Relaxed structures from a DFT study of the reaction SiMe3(NMe2) → SiMe3* + NMe2* (dissociative adsorption) on bare monoclinic WO3(001)

They can include metastable forms and reference structures, such as a clean host or a free molecule. Learned potentials proposed many of the starting structures, and made any amorphous part.

A slab (C5H15NO96SiW32), relaxed in r2SCAN+rVV10 with the first 64 atoms held:
150
Lattice="10.4162 0 0 -0.0416 10.4161 0 0 0 32.5" pbc="T T F"
O 4.424 1.112 6
O 9.318 1.441 6.007
O 9.612 6.32 6
O 4.089 6.649 6.007
W 4.149 1.048 7.661
W 9.277 1.123 7.662
O 8.126 4.812 7.746
O 2.88 4.854 7.699
W 4.048 6.331 7.662
W 9.336 6.256 7.661
O 2.897 10.02 7.746
O 8.067 10.062 7.699
O 2.665 2.281 7.782
O 5.561 5.127 7.781
O 7.852 7.489 7.782
O 0.332 10.335 7.781
O 7.856 2.3 8.171
O 0.109 2.528 8.24
O 5.28 2.561 8.194
O 0.368 5.108 8.168
O 2.628 7.508 8.171
O 5.297 7.737 8.24
O 0.051 7.769 8.194
O 5.555 10.316 8.168
W 1.564 3.659 8.407
W 6.673 3.763 8.408
W 6.751 8.867 8.407
W 1.444 8.971 8.408
O 9.296 0.739 9.964
O 3.805 1.02 9.976
O 4.067 5.947 9.964
O 8.992 6.228 9.976
O 1.916 3.687 10.095
O 6.723 4.072 10.104
O 7.103 8.895 10.095
O 1.494 9.28 10.104
W 4.215 0.994 11.665
W 9.344 1.102 11.664
O 0.459 2.131 11.727
O 5.624 2.179 11.666
O 8.207 2.538 11.728
O 0.05 4.708 11.725
W 9.402 6.202 11.665
W 4.115 6.31 11.664
O 5.646 7.339 11.727
O 0.395 7.387 11.666
O 2.979 7.746 11.728
O 5.237 9.916 11.725
O 3.039 2.491 12.233
O 5.211 4.751 12.222
O 2.626 5.152 12.223
O 8.226 7.699 12.233
O -0.018 9.959 12.222
O 7.813 10.36 12.223
W 1.601 3.622 12.293
W 6.707 3.693 12.293
O 7.883 5.107 12.284
W 6.788 8.83 12.293
W 1.478 8.902 12.293
O 2.654 10.315 12.284
O 4.554 1.029 13.857
O 9.432 1.367 13.868
O 9.741 6.237 13.857
O 4.203 6.575 13.868
O 6.74 3.252 13.977
O 1.208 3.592 13.989
O 1.507 8.46 13.976
O 6.396 8.8 13.989
W 9.469 0.925 15.552
W 4.151 0.984 15.55
O 2.725 2.134 15.619
O 3.068 4.722 15.566
O 8.324 4.673 15.614
O 5.745 5.087 15.618
W 4.239 6.133 15.551
W 9.342 6.194 15.551
O 7.913 7.34 15.624
O 3.091 9.879 15.606
O 8.255 9.932 15.566
O 0.516 10.295 15.623
O 7.972 2.089 16.119
O 5.297 2.491 16.126
O 0.491 5.13 16.112
O 2.739 7.294 16.113
O 0.067 7.7 16.127
O 5.676 10.337 16.114
O 0.135 2.449 16.175
W 6.818 3.513 16.177
W 1.543 3.625 16.182
O 5.322 7.655 16.174
W 1.591 8.72 16.182
W 6.73 8.832 16.183
O 9.48 0.56 17.738
O 3.829 0.908 17.733
O 4.242 5.777 17.731
O 9.043 6.124 17.755
O 1.94 3.604 17.877
O 6.87 3.894 17.875
O 7.132 8.805 17.874
O 1.649 9.086 17.882
W 4.182 0.946 19.421
W 9.501 0.868 19.437
W 4.272 6.077 19.43
W 9.37 6.158 19.449
O 5.646 2.092 19.57
O 8.318 2.341 19.625
O 0.421 7.3 19.626
O 0.485 2.075 19.688
O 0.169 4.73 19.73
O 5.671 7.279 19.689
O 3.097 7.544 19.676
O 5.355 9.937 19.689
O 3.113 2.348 20.053
W 6.876 3.484 20.143
O 5.387 4.713 20.063
O 2.829 5.03 20.076
O 8.057 4.975 20.143
O 8.29 7.556 20.075
O 0.162 9.919 20.071
O 2.833 10.19 20.145
O 8.009 10.236 20.075
W 1.625 3.571 20.182
W 1.654 8.696 20.181
W 6.8 8.782 20.189
H 9.345 1.549 21.837
O 6.843 3.14 21.803
O 1.628 8.397 21.846
O 1.425 3.52 21.863
O 6.554 8.76 21.862
H 1.419 0.999 22.391
H 9.213 0.032 22.767
C 9.224 1.123 22.857
H 10.19 4.823 23.026
H 8.552 4.142 23.085
H 8.25 1.468 23.203
C 1.13 0.909 23.449
N 10.292 1.576 23.7
C 9.415 4.434 23.687
H 1.006 10.253 23.663
H 1.926 1.336 24.054
H 9.092 5.237 24.355
Si 10.062 3.008 24.702
H 2.029 3.674 24.745
H 7.825 2.298 25.528
C 1.274 3.43 25.495
C 8.776 2.572 25.989
H 1.657 2.625 26.126
H 1.144 4.31 26.13
H 9.1 1.738 26.615
H 8.588 3.431 26.637

A slab (C5H15NO96SiW32), relaxed in r2SCAN+rVV10 with the first 64 atoms held:
150
Lattice="10.4162 0 0 -0.0416 10.4161 0 0 0 32.5" pbc="T T F"
O 4.424 1.112 6
O 9.318 1.441 6.007
O 9.612 6.32 6
O 4.089 6.649 6.007
W 4.149 1.048 7.661
W 9.277 1.123 7.662
O 8.126 4.812 7.746
O 2.88 4.854 7.699
W 4.048 6.331 7.662
W 9.336 6.256 7.661
O 2.897 10.02 7.746
O 8.067 10.062 7.699
O 2.665 2.281 7.782
O 5.561 5.127 7.781
O 7.852 7.489 7.782
O 0.332 10.335 7.781
O 7.856 2.3 8.171
O 0.109 2.528 8.24
O 5.28 2.561 8.194
O 0.368 5.108 8.168
O 2.628 7.508 8.171
O 5.297 7.737 8.24
O 0.051 7.769 8.194
O 5.555 10.316 8.168
W 1.564 3.659 8.407
W 6.673 3.763 8.408
W 6.751 8.867 8.407
W 1.444 8.971 8.408
O 9.296 0.739 9.964
O 3.805 1.02 9.976
O 4.067 5.947 9.964
O 8.992 6.228 9.976
O 1.916 3.687 10.095
O 6.723 4.072 10.104
O 7.103 8.895 10.095
O 1.494 9.28 10.104
W 4.215 0.994 11.665
W 9.344 1.102 11.664
O 0.459 2.131 11.727
O 5.624 2.179 11.666
O 8.207 2.538 11.728
O 0.05 4.708 11.725
W 9.402 6.202 11.665
W 4.115 6.31 11.664
O 5.646 7.339 11.727
O 0.395 7.387 11.666
O 2.979 7.746 11.728
O 5.237 9.916 11.725
O 3.039 2.491 12.233
O 5.211 4.751 12.222
O 2.626 5.152 12.223
O 8.226 7.699 12.233
O -0.018 9.959 12.222
O 7.813 10.36 12.223
W 1.601 3.622 12.293
W 6.707 3.693 12.293
O 7.883 5.107 12.284
W 6.788 8.83 12.293
W 1.478 8.902 12.293
O 2.654 10.315 12.284
O 4.554 1.029 13.857
O 9.432 1.367 13.868
O 9.741 6.237 13.857
O 4.203 6.575 13.868
O 6.736 3.26 13.975
O 1.207 3.604 13.995
O 1.5 8.461 13.976
O 6.373 8.814 13.984
W 4.137 0.996 15.546
O 3.075 4.688 15.521
W 4.228 6.124 15.542
W 9.309 6.222 15.544
O 7.88 7.341 15.538
W 9.451 0.919 15.592
O 2.697 2.115 15.602
O 8.324 4.68 15.629
O 5.748 5.102 15.594
O 3.101 9.868 15.586
O 8.242 9.928 15.567
O 0.511 10.305 15.64
O 7.941 2.109 16.1
O 0.129 2.495 16.138
O 5.272 2.508 16.085
W 1.523 3.646 16.129
O 0.505 5.148 16.116
O 2.706 7.266 16.06
O 0.048 7.719 16.119
W 1.592 8.72 16.141
O 5.669 10.341 16.141
W 6.799 3.524 16.171
O 5.288 7.662 16.157
W 6.703 8.832 16.151
O 3.857 0.966 17.726
O 4.177 5.748 17.668
O 8.989 6.191 17.69
O 9.43 0.719 17.76
O 7.157 8.704 17.824
O 1.744 9.082 17.837
O 1.961 3.595 17.865
O 6.776 3.902 17.872
W 4.269 0.842 19.4
W 4.168 6.092 19.36
W 9.436 6.123 19.358
O 0.087 4.656 19.48
O 0.486 7.239 19.467
O 5.307 9.814 19.478
W 9.32 0.931 19.571
O 0.527 2.072 19.57
O 8.208 2.436 19.595
O 5.721 7.169 19.572
O 3.169 7.62 19.607
O 5.625 2.042 19.744
O 0.156 9.838 19.804
W 1.66 3.447 19.893
O 2.702 5.092 19.92
O 7.836 10.211 19.874
O 3.12 2.392 20.042
W 1.599 8.767 20.043
O 5.255 4.71 20.076
O 7.981 5.065 20.052
O 8.382 7.578 20.111
W 6.835 8.613 20.078
W 6.807 3.608 20.159
O 2.821 10.257 20.158
N 9.56 1.005 21.584
H 1.247 0.942 21.698
O 1.303 3.672 21.679
O 1.522 8.373 21.699
O 6.455 8.703 21.729
O 6.859 3.377 21.838
H -0.023 6.565 21.839
H 7.481 1.004 21.972
C 0.369 0.813 22.325
H 9.271 5.238 22.33
H 2.884 6.424 22.327
C 8.429 0.886 22.487
C 10.144 5.832 22.613
H 0.357 10.221 22.754
Si 1.19 4.742 22.979
H 3.649 4.962 22.999
H 8.398 10.313 22.966
C 2.805 5.651 23.093
H 0.428 1.524 23.153
H 8.483 1.644 23.276
H 9.865 6.425 23.488
H 2.888 6.153 24.06
H 10.328 3.25 24.499
C 0.885 3.744 24.516
H 1.655 2.987 24.674
H 0.898 4.415 25.379

A slab (C5H15NO96SiW32), relaxed in r2SCAN+rVV10 with the first 64 atoms held:
150
Lattice="10.4162 0 0 -0.0416 10.4161 0 0 0 32.5" pbc="T T F"
O 4.424 1.112 6
O 9.318 1.441 6.007
O 9.612 6.32 6
O 4.089 6.649 6.007
W 4.149 1.048 7.661
W 9.277 1.123 7.662
O 8.126 4.812 7.746
O 2.88 4.854 7.699
W 4.048 6.331 7.662
W 9.336 6.256 7.661
O 2.897 10.02 7.746
O 8.067 10.062 7.699
O 2.665 2.281 7.782
O 5.561 5.127 7.781
O 7.852 7.489 7.782
O 0.332 10.335 7.781
O 7.856 2.3 8.171
O 0.109 2.528 8.24
O 5.28 2.561 8.194
O 0.368 5.108 8.168
O 2.628 7.508 8.171
O 5.297 7.737 8.24
O 0.051 7.769 8.194
O 5.555 10.316 8.168
W 1.564 3.659 8.407
W 6.673 3.763 8.408
W 6.751 8.867 8.407
W 1.444 8.971 8.408
O 9.296 0.739 9.964
O 3.805 1.02 9.976
O 4.067 5.947 9.964
O 8.992 6.228 9.976
O 1.916 3.687 10.095
O 6.723 4.072 10.104
O 7.103 8.895 10.095
O 1.494 9.28 10.104
W 4.215 0.994 11.665
W 9.344 1.102 11.664
O 0.459 2.131 11.727
O 5.624 2.179 11.666
O 8.207 2.538 11.728
O 0.05 4.708 11.725
W 9.402 6.202 11.665
W 4.115 6.31 11.664
O 5.646 7.339 11.727
O 0.395 7.387 11.666
O 2.979 7.746 11.728
O 5.237 9.916 11.725
O 3.039 2.491 12.233
O 5.211 4.751 12.222
O 2.626 5.152 12.223
O 8.226 7.699 12.233
O -0.018 9.959 12.222
O 7.813 10.36 12.223
W 1.601 3.622 12.293
W 6.707 3.693 12.293
O 7.883 5.107 12.284
W 6.788 8.83 12.293
W 1.478 8.902 12.293
O 2.654 10.315 12.284
O 4.554 1.029 13.857
O 9.432 1.367 13.868
O 9.741 6.237 13.857
O 4.203 6.575 13.868
O 6.735 3.262 13.976
O 1.219 3.609 13.996
O 1.497 8.462 13.976
O 6.388 8.817 13.987
W 4.14 0.989 15.547
W 4.238 6.135 15.544
W 9.318 6.215 15.546
W 9.461 0.929 15.591
O 2.705 2.12 15.611
O 3.084 4.694 15.551
O 8.333 4.676 15.629
O 5.754 5.106 15.597
O 7.884 7.331 15.559
O 3.101 9.867 15.584
O 8.259 9.925 15.598
O 0.516 10.31 15.636
O 7.94 2.105 16.092
O 0.129 2.505 16.121
O 5.274 2.51 16.1
W 1.532 3.649 16.136
O 0.516 5.155 16.109
O 2.704 7.274 16.071
O 0.043 7.722 16.12
O 5.281 7.68 16.125
W 1.587 8.721 16.15
O 5.68 10.347 16.139
W 6.801 3.522 16.17
W 6.713 8.833 16.153
O 3.849 0.926 17.704
O 4.226 5.816 17.668
O 9.034 6.155 17.726
O 9.471 0.776 17.766
O 7.126 8.662 17.831
O 1.704 9.095 17.847
O 1.931 3.593 17.878
O 6.814 3.908 17.872
W 4.282 0.851 19.374
W 4.175 6.134 19.364
W 9.441 6.123 19.406
O 0.475 7.257 19.542
O 5.301 9.81 19.501
W 9.333 0.948 19.575
O 5.678 2.037 19.614
O 8.289 2.471 19.631
O 0.107 4.668 19.619
O 3.158 7.657 19.602
O 0.553 2.102 19.677
O 5.716 7.179 19.674
O 7.856 10.188 19.788
W 1.706 3.462 19.927
O 2.713 5.126 19.873
O 0.124 9.855 19.881
O 3.19 2.421 19.991
O 5.258 4.703 20.034
W 6.788 3.605 20.141
O 7.987 5.052 20.117
W 6.846 8.642 20.107
W 1.604 8.805 20.077
O 2.808 10.297 20.141
O 8.374 7.563 20.152
N 9.403 1.009 21.619
O 1.555 3.708 21.739
O 1.571 8.443 21.74
H 9.421 3.098 21.826
O 6.739 3.284 21.804
O 6.506 8.81 21.761
H 9.33 9.335 21.893
H 0.186 6.487 22.123
H 3.153 6.572 22.162
C 9.447 2.198 22.435
H 4.097 5.098 22.543
C 9.46 10.253 22.46
C 3.272 5.741 22.861
H 10.365 2.203 23.032
Si 1.695 4.768 23.044
H 9.672 5.226 22.982
C 0.168 5.828 22.995
H 0.022 10.208 22.958
H 8.597 2.221 23.127
H 8.69 10.294 23.24
H 3.548 6.18 23.823
H 0.125 6.487 23.865
H 2.562 2.961 24.485
C 1.78 3.718 24.575
H 0.839 3.211 24.794
H 2.026 4.345 25.436

A slab (C5H15NO96SiW32), relaxed in r2SCAN+rVV10 with the first 64 atoms held:
150
Lattice="10.4162 0 0 -0.0416 10.4161 0 0 0 32.5" pbc="T T F"
O 4.424 1.112 6
O 9.318 1.441 6.007
O 9.612 6.32 6
O 4.089 6.649 6.007
W 4.149 1.048 7.661
W 9.277 1.123 7.662
O 8.126 4.812 7.746
O 2.88 4.854 7.699
W 4.048 6.331 7.662
W 9.336 6.256 7.661
O 2.897 10.02 7.746
O 8.067 10.062 7.699
O 2.665 2.281 7.782
O 5.561 5.127 7.781
O 7.852 7.489 7.782
O 0.332 10.335 7.781
O 7.856 2.3 8.171
O 0.109 2.528 8.24
O 5.28 2.561 8.194
O 0.368 5.108 8.168
O 2.628 7.508 8.171
O 5.297 7.737 8.24
O 0.051 7.769 8.194
O 5.555 10.316 8.168
W 1.564 3.659 8.407
W 6.673 3.763 8.408
W 6.751 8.867 8.407
W 1.444 8.971 8.408
O 9.296 0.739 9.964
O 3.805 1.02 9.976
O 4.067 5.947 9.964
O 8.992 6.228 9.976
O 1.916 3.687 10.095
O 6.723 4.072 10.104
O 7.103 8.895 10.095
O 1.494 9.28 10.104
W 4.215 0.994 11.665
W 9.344 1.102 11.664
O 0.459 2.131 11.727
O 5.624 2.179 11.666
O 8.207 2.538 11.728
O 0.05 4.708 11.725
W 9.402 6.202 11.665
W 4.115 6.31 11.664
O 5.646 7.339 11.727
O 0.395 7.387 11.666
O 2.979 7.746 11.728
O 5.237 9.916 11.725
O 3.039 2.491 12.233
O 5.211 4.751 12.222
O 2.626 5.152 12.223
O 8.226 7.699 12.233
O -0.018 9.959 12.222
O 7.813 10.36 12.223
W 1.601 3.622 12.293
W 6.707 3.693 12.293
O 7.883 5.107 12.284
W 6.788 8.83 12.293
W 1.478 8.902 12.293
O 2.654 10.315 12.284
O 4.554 1.029 13.857
O 9.432 1.367 13.868
O 9.741 6.237 13.857
O 4.203 6.575 13.868
O 6.735 3.262 13.976
O 1.219 3.609 13.996
O 1.497 8.462 13.976
O 6.387 8.817 13.987
W 4.139 0.99 15.547
O 3.084 4.694 15.55
W 4.238 6.134 15.544
W 9.318 6.215 15.546
W 9.46 0.928 15.591
O 2.705 2.12 15.61
O 8.333 4.676 15.629
O 5.754 5.106 15.597
O 7.883 7.331 15.558
O 3.101 9.867 15.585
O 8.259 9.925 15.598
O 0.516 10.31 15.636
O 7.94 2.106 16.092
O 0.129 2.505 16.121
O 5.274 2.511 16.099
W 1.532 3.649 16.136
O 0.516 5.155 16.11
O 2.703 7.273 16.071
O 0.043 7.723 16.12
O 5.281 7.68 16.125
W 1.587 8.721 16.149
O 5.68 10.347 16.139
W 6.802 3.522 16.171
W 6.712 8.833 16.153
O 3.849 0.93 17.704
O 4.225 5.814 17.668
O 9.033 6.156 17.726
O 9.47 0.777 17.764
O 7.126 8.661 17.83
O 1.704 9.094 17.847
O 1.932 3.593 17.878
O 6.813 3.907 17.873
W 4.282 0.853 19.374
W 4.174 6.133 19.364
W 9.441 6.122 19.405
O 0.476 7.257 19.539
O 5.3 9.811 19.5
W 9.331 0.948 19.574
O 5.678 2.038 19.617
O 8.289 2.471 19.632
O 0.107 4.667 19.613
O 3.159 7.657 19.6
O 0.553 2.101 19.677
O 5.715 7.179 19.674
O 7.855 10.188 19.785
W 1.705 3.461 19.926
O 2.713 5.126 19.875
O 0.123 9.854 19.876
O 3.189 2.422 19.994
O 5.258 4.704 20.037
W 6.788 3.606 20.144
O 7.988 5.053 20.118
W 6.846 8.641 20.106
W 1.603 8.805 20.073
O 2.807 10.299 20.139
O 8.374 7.563 20.15
N 9.401 1.003 21.618
O 1.546 3.711 21.737
O 1.572 8.445 21.737
H 9.419 3.091 21.83
O 6.742 3.285 21.807
O 6.506 8.811 21.76
H 9.33 9.328 21.886
H 0.182 6.509 22.072
H 3.143 6.572 22.163
C 9.449 2.189 22.437
C 9.458 10.245 22.455
H 4.071 5.098 22.578
H 9.638 5.243 22.894
C 3.242 5.749 22.873
C 0.133 5.845 22.939
H 10.37 2.193 23.029
Si 1.658 4.784 23.034
H 0.018 10.199 22.955
H 8.603 2.209 23.133
H 8.686 10.283 23.234
H 3.502 6.197 23.835
H 0.06 6.5 23.811
H 2.47 2.979 24.512
C 1.704 3.755 24.581
H 0.749 3.273 24.797
H 1.954 4.391 25.434

A slab (C5H15NO96SiW32), relaxed in r2SCAN+rVV10 with the first 64 atoms held:
150
Lattice="10.4162 0 0 -0.0416 10.4161 0 0 0 32.5" pbc="T T F"
O 4.424 1.112 6
O 9.318 1.441 6.007
O 9.612 6.32 6
O 4.089 6.649 6.007
W 4.149 1.048 7.661
W 9.276 1.123 7.662
O 8.126 4.812 7.746
O 2.88 4.854 7.699
W 4.048 6.331 7.662
W 9.336 6.256 7.661
O 2.897 10.02 7.746
O 8.067 10.062 7.699
O 2.665 2.281 7.782
O 5.56 5.126 7.781
O 7.852 7.489 7.782
O 0.332 10.335 7.781
O 7.856 2.3 8.171
O 0.109 2.528 8.24
O 5.28 2.56 8.194
O 0.368 5.108 8.168
O 2.628 7.508 8.171
O 5.297 7.736 8.24
O 0.051 7.768 8.194
O 5.555 10.316 8.168
W 1.564 3.659 8.407
W 6.672 3.763 8.408
W 6.751 8.867 8.407
W 1.444 8.971 8.408
O 9.296 0.739 9.964
O 3.805 1.02 9.976
O 4.067 5.947 9.964
O 8.992 6.228 9.976
O 1.916 3.687 10.095
O 6.723 4.072 10.104
O 7.103 8.895 10.095
O 1.494 9.28 10.104
W 4.214 0.994 11.665
W 9.344 1.102 11.664
O 0.459 2.131 11.727
O 5.624 2.179 11.666
O 8.207 2.538 11.728
O 0.05 4.708 11.725
W 9.402 6.202 11.665
W 4.115 6.31 11.664
O 5.646 7.339 11.727
O 0.395 7.387 11.666
O 2.978 7.746 11.728
O 5.237 9.916 11.725
O 3.039 2.491 12.233
O 5.211 4.751 12.222
O 2.626 5.152 12.223
O 8.226 7.699 12.233
O -0.018 9.959 12.222
O 7.813 10.36 12.223
W 1.601 3.622 12.293
W 6.707 3.694 12.293
O 7.883 5.107 12.284
W 6.788 8.83 12.293
W 1.478 8.902 12.293
O 2.654 10.315 12.284
O 4.554 1.029 13.857
O 9.432 1.367 13.868
O 9.741 6.237 13.857
O 4.203 6.575 13.868
O 6.735 3.262 13.976
O 1.218 3.609 13.996
O 1.497 8.462 13.976
O 6.387 8.817 13.988
W 4.138 0.99 15.547
O 3.084 4.694 15.548
W 4.237 6.133 15.544
W 9.318 6.215 15.547
W 9.46 0.928 15.591
O 2.704 2.12 15.609
O 8.332 4.676 15.629
O 5.753 5.106 15.597
O 7.883 7.331 15.559
O 3.1 9.867 15.585
O 8.258 9.925 15.598
O 0.516 10.31 15.636
O 7.939 2.105 16.092
O 0.128 2.505 16.121
O 5.274 2.51 16.099
W 1.532 3.649 16.136
O 0.515 5.155 16.11
O 2.703 7.273 16.071
O 0.043 7.723 16.121
O 5.281 7.679 16.126
O 5.679 10.346 16.14
W 6.801 3.522 16.17
W 1.587 8.721 16.15
W 6.711 8.832 16.153
O 3.847 0.93 17.703
O 4.222 5.812 17.667
O 9.033 6.155 17.725
O 9.47 0.777 17.764
O 7.127 8.661 17.831
O 1.705 9.094 17.848
O 1.932 3.593 17.878
O 6.813 3.906 17.873
W 4.281 0.85 19.373
W 4.175 6.133 19.363
W 9.441 6.122 19.405
O 0.476 7.256 19.538
O 5.3 9.808 19.492
W 9.332 0.948 19.574
O 5.677 2.035 19.619
O 8.288 2.47 19.632
O 0.107 4.668 19.616
O 3.16 7.656 19.6
O 0.552 2.102 19.677
O 5.718 7.176 19.664
O 7.855 10.188 19.784
W 1.706 3.461 19.927
O 2.712 5.126 19.874
O 0.123 9.854 19.876
O 3.188 2.421 19.992
O 5.258 4.703 20.036
W 6.787 3.605 20.143
O 7.987 5.052 20.116
O 8.374 7.563 20.149
W 6.846 8.641 20.099
W 1.603 8.804 20.072
O 2.808 10.297 20.139
N 9.402 1.003 21.618
O 1.55 3.708 21.739
O 1.571 8.443 21.735
H 9.421 3.091 21.83
O 6.741 3.285 21.807
O 6.5 8.809 21.752
H 9.329 9.328 21.885
H 0.185 6.497 22.095
H 3.148 6.572 22.162
C 9.448 2.19 22.437
C 9.456 10.244 22.455
H 4.084 5.098 22.56
H 9.654 5.234 22.936
C 3.257 5.745 22.866
H 10.368 2.192 23.031
Si 1.676 4.776 23.039
C 0.15 5.836 22.966
H 0.015 10.198 22.957
H 8.6 2.211 23.131
H 8.682 10.283 23.232
H 3.525 6.188 23.829
H 0.091 6.495 23.836
H 2.518 2.973 24.501
C 1.742 3.737 24.579
H 0.795 3.241 24.795
H 1.987 4.37 25.436
